Relaxed structures: amorphous Ti56Ni24Al20

A learned potential made each cell by melting and quenching, and DFT then relaxed it at 0 K.

A cell of the glass, with its volume free (20 Al, 24 Ni and 56 Ti atoms), relaxed in r2SCAN:
100
Lattice="11.4762 0 0 0 11.4762 0 0 0 11.4762" pbc="T T T"
Ti 0.265 1.068 0.055
Al 8.866 5.153 0.106
Ni 5.112 6.704 0.085
Ti 7.092 0.178 0.237
Ni 4.979 2.713 0.16
Ti 0.783 6.875 0.256
Al 2.652 2.03 0.377
Ni 3.528 4.707 0.493
Al 9.822 10.947 0.929
Ti 9.438 2.528 0.978
Ti 9.979 8.05 1.049
Ti 0.884 9.812 1.241
Ti 6.067 4.819 1.29
Ti 3.17 7.455 1.254
Ti 4.598 0.679 1.463
Ni 7.774 6.663 1.747
Ti 7.878 9.44 1.943
Ni 0.921 2.816 2.009
Ti 10.759 5.208 1.974
Ni 2.158 0.448 2.094
Ti 6.854 2.282 2.054
Al 1.932 5.157 2.205
Ti 5.716 8.011 2.278
Al 3.548 9.898 2.422
Ni 6.016 10.718 2.597
Ni 11.207 0.578 2.665
Ti 3.677 3.064 2.704
Ni 4.365 5.731 2.663
Ti 8.348 4.522 2.906
Ti 0.734 7.617 2.884
Ti 8.547 0.451 3.247
Ti 10.294 9.838 3.361
Ti 10.531 2.925 3.636
Al 9.019 7.264 3.633
Al 3.591 7.789 3.953
Al 1.593 1.578 4.05
Al 5.904 3.948 4.101
Ti 1.35 10.144 4.19
Ni 3.588 0.091 4.308
Ti 5.926 0.961 4.294
Ni 1.257 4.009 4.279
Ni 7.647 9.443 4.288
Ti 6.315 6.764 4.516
Ti 3.392 5.195 4.771
Al 10.85 5.55 4.807
Ni 10.948 8.067 4.922
Ti 5.311 9.656 4.917
Ti 8.257 2.372 5.097
Al 10.689 0.713 5.153
Ti 3.821 2.558 5.625
Ti 8.146 5.134 5.566
Ti 1.629 7.39 5.626
Ni 3.051 9.501 5.939
Ni 9.988 10.022 5.925
Ti 7.833 11.168 6.065
Ni 6.25 2.419 6.211
Ti 8.32 8.11 6.169
Ni 5.378 4.693 6.326
Al 2.247 0.224 6.419
Ti 1.273 2.812 6.479
Ni 1.05 5.236 6.546
Al 4.258 7.376 6.571
Ti 10.259 3.454 6.805
Ti 5.05 0.245 6.987
Ni 6.151 8.893 7.087
Ti 10.743 7.285 7.162
Ti 0.505 9.722 7.226
Al 6.612 6.387 7.409
Ti 3.306 4.977 7.632
Ti 7.571 3.863 7.83
Ti 10.679 0.658 7.866
Ni 2.969 1.897 7.99
Ti 7.619 1.38 8.168
Ti 9.172 5.662 8.172
Ti 1.84 7.534 8.187
Al 5.124 2.819 8.27
Ti 9.19 9.942 8.304
Ti 3.785 9.738 8.372
Ni 7.986 7.908 8.75
Al 0.49 5.133 8.874
Al 0.626 2.493 9.122
Ti 6.563 10.301 9.084
Ti 1.926 0.113 9.24
Ti 5.238 7.67 9.3
Ti 9.674 3.332 9.689
Ti 2.97 3.471 9.815
Ni 7.404 5.636 9.811
Al 5.229 4.865 9.91
Ti 10.195 7.236 9.918
Ti 4.757 0.722 10.024
Al 9.297 0.656 10.15
Ti 2.884 6.264 10.112
Ti 11.253 10.003 10.055
Al 2.337 8.846 10.495
Ti 7.165 2.847 10.629
Ni 8.549 9.684 10.692
Ti 7.335 7.739 11.16
Ti 0.57 4.005 11.418
Ti 5.082 9.639 11.394
Ni 2.814 10.958 11.4

A cell of the glass, with its volume free (20 Al, 24 Ni and 56 Ti atoms), relaxed in r2SCAN:
100
Lattice="11.4715 0 0 0 11.4715 0 0 0 11.4715" pbc="T T T"
Ni 8.095 6.979 0.015
Ti 5.647 2.112 0.086
Ni 11.347 8.93 0.209
Al 8.421 1.771 0.398
Ti 10.439 11.172 0.358
Ni 10.61 4.469 0.496
Ti 6.494 8.814 0.459
Al 1.598 0.638 0.813
Ti 5.742 6.218 0.785
Ni 7.791 10.945 0.86
Al 1.517 3.859 1.168
Ti 4.249 4.227 1.342
Ti 0.804 6.551 1.337
Al 9.173 8.867 1.32
Ti 4.572 10.912 1.305
Ti 10.909 2.156 1.694
Ni 3.149 6.541 1.659
Ti 1.922 9.382 1.71
Ti 9.609 6.12 1.95
Ti 3.604 1.932 2.224
Ni 8.934 3.31 2.249
Ti 4.471 8.42 2.501
Ti 6.348 1.334 2.61
Ni 11.251 8.396 2.633
Ti 6.804 4.069 2.659
Al 6.841 9.98 2.848
Ti 11.355 11.212 2.91
Ti 8.843 0.55 2.969
Ni 11.293 4.432 2.968
Ti 7.483 7.037 3.004
Ni 1.317 2.216 3.157
Ni 2.421 11.336 3.236
Al 4.891 5.912 3.394
Ti 2.251 4.605 3.649
Al 2.088 7.372 3.748
Ti 9.206 9.112 4.046
Ti 4.738 11.15 4.071
Ni 10.286 2.275 4.203
Al 9.075 4.679 4.227
Ti 4.873 3.438 4.479
Ti 0.803 9.735 4.531
Ti 11.017 6.869 4.559
Ni 3.373 9.164 4.623
Ni 3.219 1.742 4.807
Ti 6.224 8.206 4.868
Ti 7.72 2.3 4.991
Al 10.035 0.009 5.349
Ti 7.362 10.866 5.339
Ti 6.64 5.257 5.383
Ti 0.858 1.491 5.471
Al 11.324 4.111 5.455
Ni 1.481 5.829 5.737
Ti 3.905 6.594 5.778
Ti 8.6 6.885 5.859
Al 2.757 11.038 5.975
Al 5.187 1.343 6.201
Al 2.651 3.68 6.215
Al 10.492 8.834 6.418
Ti 1.687 8.243 6.607
Ti 4.972 9.507 6.641
Ni 9.222 4.269 6.698
Ni 6.766 3.097 7
Ni 0.513 10.95 6.977
Ni 6.183 7.158 7.198
Ti 9.978 1.938 7.409
Ti 7.818 9.07 7.432
Ti 4.882 4.706 7.533
Ni 9.539 10.77 7.558
Ti 7.207 0.362 7.776
Ti 11.015 6.468 7.771
Ti 2.56 1.485 7.893
Ti 0.585 3.59 8.004
Al 7.476 5.23 8.025
Al 2.214 5.912 8.001
Ni 4.562 11.341 8.025
Al 4.005 7.668 8.415
Al 2.451 10.041 8.467
Ni 3.062 3.861 8.741
Ni 8.741 7.206 8.748
Ti 5.099 2.107 8.882
Ti 11.105 9.323 9.014
Ni 5.835 9.352 9.083
Ti 9.767 4.639 9.236
Ti 7.748 2.73 9.264
Ti 0.524 0.381 9.412
Al 9.224 0.448 9.593
Ti 6.36 7.044 9.709
Ti 1.559 7.792 10.015
Ti 8.503 9.347 10.099
Al 5.472 4.398 10.184
Ti 0.842 5.085 10.178
Ti 3.729 0.147 10.3
Ti 10.817 2.54 10.364
Ti 6.496 11.294 10.37
Ti 2.917 2.678 10.69
Ti 3.378 5.956 10.708
Ti 10.36 7.048 10.691
Ni 1.806 10.152 10.817
Ti 3.999 8.707 11.063
Ti 7.992 4.477 11.451

A cell of the glass, with its volume free (20 Al, 24 Ni and 56 Ti atoms), relaxed in r2SCAN:
100
Lattice="11.4606 0 0 0 11.4606 0 0 0 11.4606" pbc="T T T"
Ti 11.447 7.275 0.135
Ni 2.507 1.428 0.339
Ni 6.595 4.618 0.384
Ti 7.152 10.673 0.421
Al 0.326 0.193 0.465
Al 4.463 5.666 0.533
Al 8.922 8.46 0.585
Ti 4.444 2.819 0.942
Al 4.99 8.851 0.878
Al 10.063 2.604 1.136
Ni 9.235 0.321 1.202
Ti 7.237 2.047 1.356
Ti 2.531 7.483 1.453
Ti 6.873 6.876 1.559
Al 8.529 4.66 1.753
Ti 4.923 0.029 1.932
Al 0.365 5.263 1.936
Ti 0.158 9.105 1.872
Ti 1.068 2.597 2.088
Al 2.234 11.424 2.308
Al 3 4.842 2.61
Ti 9.749 6.94 2.607
Ti 5.763 4.412 2.704
Ni 4.749 6.993 2.781
Ti 9.188 9.999 2.842
Ni 3.266 2.139 2.86
Ni 11.333 11.386 2.861
Ni 7.326 0.255 3.002
Ti 6.569 9.31 3.082
Al 9.506 1.31 3.45
Ti 3.835 9.221 3.469
Al 5.534 1.866 3.731
Ni 7.785 3.029 3.692
Ti 10.228 3.885 3.781
Ti 1.38 6.944 3.92
Ni 1.108 4.474 4.191
Ti 7.633 5.786 4.204
Ti 1.424 9.967 4.323
Ni 8.34 7.967 4.449
Al 10.658 8.581 4.543
Ti 3.432 0.417 4.709
Ti 0.868 1.381 4.661
Ni 5.694 10.963 4.811
Ti 3.134 3.325 4.949
Ti 4.337 5.995 4.997
Ni 8.109 10.375 5.041
Ti 10.513 6.088 5.27
Al 6.088 3.715 5.418
Ti 7.506 1.251 5.468
Ti 10.41 11.138 5.482
Ti 6.108 8.308 5.667
Al 2.768 8.168 5.835
Ni 9.731 2.053 5.855
Ti 0.156 3.589 6.248
Al 8.793 4.227 6.153
Ti 1.999 5.672 6.606
Ti 4.094 10.243 6.717
Ni 8.827 6.718 6.819
Ti 1.302 10.592 6.758
Ti 6.594 5.885 6.942
Ti 0.242 7.927 6.906
Ti 9.052 9.05 6.873
Ti 5.084 1.501 6.965
Al 2.382 1.729 7.026
Al 6.724 10.578 7.215
Al 4.311 4.134 7.343
Ni 11.418 1.207 7.482
Al 9.016 0.418 7.718
Ti 4.333 7.236 7.75
Ni 10.839 5.462 7.8
Ti 7.227 2.92 7.891
Ni 7.028 8.094 8.166
Ti 10.018 2.976 8.46
Ti 2.289 9.044 8.594
Ni 3.746 11.449 8.708
Ti 1.272 3.675 8.764
Ti 8.551 5.202 8.814
Ti 10.996 10.044 8.769
Ti 1.01 6.47 9.283
Ti 9.574 7.613 9.338
Ti 1.339 0.613 9.378
Al 3.431 5.257 9.401
Ti 6.648 0.831 9.469
Ti 5.287 9.621 9.484
Ti 3.474 2.341 9.578
Ti 8.251 9.955 9.556
Ti 6.116 6.331 9.752
Ti 5.574 3.581 9.95
Ti 9.639 0.917 10.309
Ti 3.483 7.698 10.451
Ti 8.246 3.309 10.597
Ni 1.081 9.249 10.742
Ni 0.37 2.458 10.843
Ti 10.659 4.762 10.799
Ni 6.902 8.273 10.811
Ni 4.917 0.742 11.066
Ni 10.26 10.026 11.098
Ni 8.585 6.196 11.241
Ti 3.027 10.463 11.22
Ti 1.999 4.401 11.402

A cell of the glass, with its volume free (20 Al, 24 Ni and 56 Ti atoms), relaxed in r2SCAN:
100
Lattice="11.4709 0 0 0 11.4709 0 0 0 11.4709" pbc="T T T"
Al 10.65 3.999 0.178
Al 8.982 11.315 0.263
Ni 9.565 6.074 0.63
Ni 2.625 0.352 0.694
Ti 3.767 3.995 0.731
Ti 3.137 6.766 0.702
Ti 0.259 11.078 0.826
Ti 8.002 4.286 1.135
Al 7.61 7.357 1.227
Ni 0.683 8.687 1.202
Ti 9.767 8.918 1.165
Ni 5.843 2.885 1.331
Ti 5.194 8.514 1.315
Ti 4.983 0.551 1.774
Ti 10.382 1.904 1.817
Ti 1.221 4.67 1.838
Ti 5.542 5.656 1.981
Al 7.627 1.515 2.052
Ti 7.152 10.156 2.061
Ti 2.853 9.967 2.192
Ti 2.605 2.26 2.372
Ni 10.129 4.246 2.615
Ti 10.775 6.737 2.622
Ni 0.867 0.619 2.881
Ti 1.655 7.413 3.005
Ni 3.26 5.128 3.142
Ni 8.547 6.228 3.142
Ti 9.266 11.204 3.375
Ti 4.981 2.982 3.619
Al 4.094 7.457 3.557
Ti 0.202 9.59 3.639
Ti 6.673 7.758 3.719
Ti 7.363 4.268 3.76
Al 9.129 8.558 3.85
Al 5.105 9.997 3.896
Al 0.287 2.941 4.086
Ti 3.193 0.605 4.232
Ni 0.838 5.346 4.187
Ti 8.998 2.17 4.438
Al 6.47 0.698 4.462
Ti 9.83 4.853 4.895
Al 5.207 5.51 5.028
Al 2.693 9.345 5.018
Ti 11.357 0.469 5.061
Ti 2.783 3.766 5.153
Ti 11.073 7.365 5.475
Ni 9.915 9.971 5.632
Ti 2.533 6.608 5.79
Ti 7.802 6.754 5.829
Ti 7.463 9.791 5.798
Ti 6.467 3.077 6.026
Ti 5.25 8.237 6.069
Ni 8.629 0.64 6.234
Ni 1.41 2.07 6.22
Ni 4.548 10.702 6.243
Al 4.148 1.749 6.424
Ni 0.732 9.35 6.368
Al 0.562 4.794 6.515
Ni 8.464 3.961 6.659
Ti 10.414 2.591 7.004
Ni 4.403 4.231 6.988
Ti 2.202 11.451 7.043
Al 6.372 0.568 7.303
Ti 9.639 5.877 7.559
Al 9.764 8.607 7.608
Ti 4.631 6.537 7.68
Ti 10.827 11.179 7.668
Ti 3.107 8.892 7.876
Ni 2.323 5.335 7.981
Ti 6.821 5.005 8.12
Ti 0.553 7.123 8.228
Al 7.2 7.828 8.27
Ti 2.661 2.903 8.428
Ni 0.617 1.809 8.519
Al 8.003 2.195 8.476
Ni 5.337 2.533 8.454
Al 5.642 9.918 8.453
Ni 4.095 0.364 8.602
Ni 1.019 9.534 8.726
Ti 8.429 10.768 8.823
Ti 0.102 4.263 9.123
Ni 2.549 7.051 9.612
Ti 4.141 5.055 9.702
Al 1.772 0.162 9.806
Ti 8.861 4.43 9.786
Ti 10.345 1.59 10.082
Ti 9.141 7.268 10.106
Al 4.718 7.96 10.096
Ti 10.678 9.579 10.168
Ti 6.257 3.503 10.432
Ti 6.564 0.635 10.482
Ti 6.615 6.107 10.647
Ti 4.035 1.777 10.677
Ni 1.844 4.839 10.659
Ti 7.18 9.293 10.805
Ti 2.144 9.098 10.942
Ti 4.392 10.527 10.895
Ni 8.351 2.241 11.227
Ti 0.317 6.766 11.218
Ti 1.294 2.438 11.34

A cell of the glass, with its volume free (20 Al, 24 Ni and 56 Ti atoms), relaxed in r2SCAN:
100
Lattice="11.4576 0 0 0 11.4576 0 0 0 11.4576" pbc="T T T"
Ni 10.219 3.252 0.003
Ti 7.922 10.493 0.006
Ti 8.327 5.041 0.113
Ni 0.61 11.072 0.302
Ti 9.978 0.75 0.415
Ti 6.069 1.163 0.645
Ti 6.297 6.911 0.783
Ni 5.52 9.831 0.813
Ti 5.915 3.979 1.02
Ni 3.916 7.519 1.141
Ni 10.004 9.685 1.136
Ti 2.314 9.641 1.272
Al 0.958 3.95 1.351
Ti 1.438 6.88 1.496
Al 8.312 2.653 1.597
Ti 3.406 4.975 1.828
Ni 7.713 8.837 1.789
Ti 2.065 1.149 1.985
Ni 4.21 2.31 1.978
Ti 9.948 7.242 2.083
Al 9.986 4.594 2.257
Al 4.369 11.233 2.372
Ti 8.551 0.217 2.578
Ti 10.977 2.066 2.568
Al 11.406 10.831 2.758
Ni 5.162 6.131 2.924
Ti 7.196 4.81 2.952
Ti 5.077 8.608 3.069
Ni 0.467 8.433 3.234
Ni 6.627 10.537 3.302
Ti 6.371 1.73 3.416
Ni 2.826 7.559 3.406
Ti 0.664 5.606 3.75
Ti 7.661 7.342 3.666
Al 2.12 3.336 3.774
Ti 9.126 9.491 3.893
Ni 8.859 2.682 4.026
Ti 2.473 9.926 4.042
Ti 4.802 3.617 4.11
Ni 3.566 1.328 4.167
Ti 1.166 1.009 4.806
Ti 9.089 5.196 4.812
Ti 9.967 0.7 4.908
Ti 3.453 5.711 4.873
Al 11.102 3.302 4.959
Ti 10.584 7.471 4.978
Ti 4.86 11.029 5.039
Ti 6.127 6.229 5.336
Al 0.122 9.914 5.365
Al 7.145 3.374 5.521
Ti 7.557 0.369 5.62
Ti 6.794 9.119 5.664
Al 4.176 8.412 5.76
Ti 1.587 7.537 5.855
Ni 5.528 1.707 6.136
Ti 3.257 2.333 6.407
Ti 1.591 4.564 6.363
Ni 9.263 9.781 6.449
Al 8.492 7.341 6.585
Ti 2.319 11.015 6.803
Ti 10.6 5.388 6.901
Ti 9.45 2.723 7.008
Ti 5.037 4.298 7.023
Ni 3.505 6.375 7.286
Ti 0.843 2.102 7.449
Al 10.727 11.391 7.433
Al 7.71 5.084 7.529
Ti 5.409 10.324 7.542
Ti 11.165 8.651 7.804
Ni 7.142 2.706 7.946
Ti 5.74 7.25 7.96
Al 2.711 8.589 8.177
Ti 8.007 0.385 8.41
Ti 7.817 9.142 8.547
Ti 2.938 4.037 8.718
Ti 1.132 6.459 8.697
Ti 4.947 1.752 8.78
Ni 3.614 10.821 8.912
Ni 2.556 1.519 9.026
Ti 0.069 4.079 9.124
Ti 9.715 6.623 9.076
Ni 9.048 4.171 9.272
Al 10.343 1.663 9.404
Ti 1.23 10.647 9.517
Ti 6.102 4.273 9.714
Ni 7.352 6.435 9.707
Ti 9.987 10.227 9.786
Al 5.851 10.942 10.014
Ni 6.36 8.492 10.327
Al 7.912 2.326 10.414
Al 4.176 6.088 10.461
Ti 4.047 8.985 10.528
Ni 2.191 7.473 10.692
Ti 1.148 2.006 10.9
Ni 1.982 4.917 10.865
Ti 0.065 8.42 11.009
Al 3.741 2.986 11.124
Ti 3.436 0.244 11.235
Al 8.753 7.926 11.172
Ti 11.023 5.747 11.29

A cell of the glass, with its volume free (20 Al, 24 Ni and 56 Ti atoms), relaxed in r2SCAN:
100
Lattice="11.4895 0 0 0 11.4895 0 0 0 11.4895" pbc="T T T"
Ni 2.317 1.93 0.008
Ni 9.728 10.669 0.026
Ti 6.761 0.454 0.074
Al 9.345 7.049 0.182
Al 1.926 6.187 0.321
Ti 7.816 9.194 0.28
Al 0.186 3.298 0.814
Ti 9.03 4.485 0.839
Ti 5.798 4.523 1.05
Ti 4.572 1.603 1.408
Ti 4.219 7.117 1.429
Ti 3.104 4.09 1.484
Al 2.999 10.638 1.529
Al 7.483 2.389 1.6
Ti 7.161 6.652 1.746
Ti 5.631 10 1.776
Al 1.541 8.283 1.871
Ti 10.57 9.263 1.887
Ni 11.021 0.23 1.951
Ti 11.333 6.004 2.049
Ti 8.53 11.259 2.233
Ti 1.752 1.539 2.251
Ni 9.863 2.506 2.256
Ni 6.242 0.752 2.851
Ni 7.607 4.234 3.069
Ni 2.076 6.04 3.085
Ti 8.5 8.427 3.144
Ni 0.627 3.816 3.189
Ni 9.388 6.188 3.226
Ti 4.579 5.69 3.426
Al 5.911 8.14 3.685
Ti 3.356 8.795 3.694
Ti 1.151 10.549 3.719
Ti 5.531 2.941 3.839
Ti 3.895 0.237 3.856
Ti 11.132 1.47 4.147
Al 8.187 1.821 4.06
Ti 9.766 4.053 4.259
Ti 2.725 3.646 4.393
Ti 0.139 8.001 4.365
Ti 7.209 5.988 4.563
Ti 9.817 10.261 4.57
Ti 7.007 10.79 4.571
Ni 4.992 9.886 5.124
Ti 0.458 5.365 5.291
Al 2.71 6.674 5.354
Al 2.095 1.262 5.75
Ni 0.5 3.082 5.77
Al 4.968 4.838 5.869
Al 7.752 8.503 5.891
Ti 7.546 3.738 6.033
Ti 9.476 6.391 5.962
Ni 4.422 2.406 6.103
Ti 2.291 9.367 6.172
Ti 9.522 1.318 6.293
Ti 4.924 7.868 6.266
Al 0.126 11.094 6.41
Al 6.62 1.241 6.475
Ti 4.226 0.008 6.811
Al 9.995 3.907 7.005
Ni 0.645 7.082 7.046
Ti 10.377 8.76 7.15
Ni 8.699 10.603 7.092
Ti 2.588 4.516 7.244
Ti 6.994 6.149 7.364
Ti 6.364 10.13 7.622
Ti 0.371 2.097 7.958
Ni 1.896 0.027 8.105
Ti 5.753 3.502 8.131
Ni 0.379 4.79 8.059
Ni 4.632 5.68 8.096
Ti 2.866 7.351 8.059
Ti 3.159 2.104 8.391
Ti 8.488 1.829 8.46
Ni 3.813 9.651 8.485
Ni 8.307 4.62 8.647
Ti 8.036 8.155 8.845
Ti 1.123 9.356 8.839
Ti 10.252 6.396 8.924
Ti 10.617 11.229 8.909
Al 5.367 7.773 9.017
Al 5.706 0.975 9.084
Ni 1.302 6.561 9.468
Al 8.109 10.859 9.568
Al 10.275 3.615 9.804
Ni 9.913 9.011 9.846
Ti 1.638 3.992 10.073
Ti 3.352 0.059 10.296
Ni 0.308 1.563 10.28
Ti 7.027 5.863 10.303
Ti 7.377 3.071 10.426
Ti 4.071 5.7 10.413
Al 5.54 9.908 10.416
Ti 4.439 2.915 10.583
Ti 3.014 8.699 10.895
Ti 0.175 8.073 11.016
Ni 11.205 5.45 11.128
Ti 9.553 1.452 11.392
Ni 5.809 7.693 11.384
Ti 0.798 10.823 11.4
